Crystal record: Sc2MoN4 (Fddd)

Sc2MoN4 was derived from La2WN4 (Fddd; itself a constructed crystal) by replacing La by Sc, then replacing W by Mo.

How was it computed?
HSE06: hybrid DFT (our DFT code), gave the structure
r2SCAN: meta-GGA DFT (our DFT code), relaxed for itself
r2SCAN+SOC: meta-GGA DFT (our DFT code), relaxed for itself

Computing times, on virtual CPUs of a shared AMD EPYC server
Method | k-points | One run
HSE06 (our DFT code) | 5×5×5 | 65 s on 4 CPUs
HSE06 (VASP) | 3×3×3 | not given
r2SCAN (our DFT code) | 5×5×5 | 63 s on 1 CPU
MS-B86bl (VASP) | 5×5×5 | not given
r2SCAN+SOC (our DFT code) | 5×5×5 | 76 s on 2 CPUs
HISS (our DFT code) | 3×3×3 | 70 s on 1 CPU
One run is the wall time to compute the 14-atom cell from scratch, at fixed geometry with those k-points, plus any analysis of its bands, orbitals and charges, which differs between methods. Semilocal runs correct the energies, forces and stresses of HSE06 (VASP) for a coarse k-mesh, and a single run's time leaves them out.

What does the calculation predict?
Band gap (eV): HSE06 gives 1.54, r2SCAN gives 0.84, r2SCAN+SOC gives 0.84
Formation energy (eV/atom): HSE06 gives −1.143, r2SCAN gives −1.284, r2SCAN+SOC gives −1.283
Volume per atom (Å³): HSE06 gives 12.74, r2SCAN gives 12.83, r2SCAN+SOC gives 12.83
Harmonic-mean electron mass (m_e): r2SCAN gives 0.412, r2SCAN+SOC gives 0.412

In HSE06 the gap is direct; the valence edge is mainly N p; the conduction edge is mainly Sc d and Mo d. The hybrid HISS in our DFT code disagrees on the band gap, giving 2.06 eV. PBEsol in our DFT code disagrees on the band gap, giving 0.42 eV.

What is known of its stability?
At 0 K, PBEsol in our DFT code finds no imaginary vibration at the zone centre.

Where are the atoms?
The crystal is orthorhombic (Fddd). Its primitive cell in POSCAR format:
Sc2MoN4
1.0
0 4.9717 5.7529
3.1175 0 5.7529
3.1175 4.9717 0
N Sc Mo
8 4 2
Direct
0.2968 0.8647 0.4577
0.9532 0.3853 0.7923
0.8647 0.2968 0.3808
0.3853 0.9532 0.8692
0.3808 0.4577 0.8647
0.8692 0.7923 0.3853
0.4577 0.3808 0.2968
0.7923 0.8692 0.9532
0.0534 0.4466 0.0534
0.1966 0.8034 0.1966
0.4466 0.0534 0.4466
0.8034 0.1966 0.8034
0.75 0.75 0.75
0.5 0.5 0.5